Relaxed structures from a DFT study of the gas-phase addition MoOCl4 + HCl → Mo(OH)Cl5

They can include metastable forms and fragments. Learned potentials proposed many of the starting structures.

A free molecule (5 Cl, 1 H, 1 Mo and 1 O atoms, singlet), relaxed in ωB97X-D3(BJ):
8
pbc="F F F"
Mo -0.054 -0.062 -0.285
Cl -1.693 -1.293 -1.238
Cl -1.395 1.744 -0.601
Cl 1.206 -1.951 -0.311
Cl 1.119 0.629 -2.086
Cl 1.58 1.177 0.868
O -0.598 -0.307 1.434
H -0.164 0.064 2.219
